Relaxed crystal structures

Nd3Rh3Si (C2/m), relaxed in r2SCAN:
{"group": "C2/m", "cell": {"a": 10.795, "b": 4.063, "c": 14.813, "beta": 109.88}, "sites": [["Nd", "4i", 0.0173, 0, 0.3803], ["Nd", "4i", 0.1052, 0, 0.9264], ["Nd", "4i", 0.2389, 0, 0.2213], ["Rh", "4i", 0.3205, 0, 0.4637], ["Rh", "4i", 0.378, 0, 0.9245], ["Rh", "4i", 0.4565, 0, 0.7595], ["Si", "4i", 0.2656, 0, 0.611]]}

Nd3Rh3Si (Cmcm), relaxed in r2SCAN:
{"group": "Cmcm", "cell": {"a": 3.903, "b": 11.003, "c": 14.072}, "sites": [["Nd", "8f", 0, 0.283, 0.1077], ["Nd", "4c", 0, 0.0087, 0.25], ["Rh", "8f", 0, 0.5652, 0.0847], ["Rh", "4c", 0, 0.7279, 0.25], ["Si", "4a", 0, 0, 0]]}
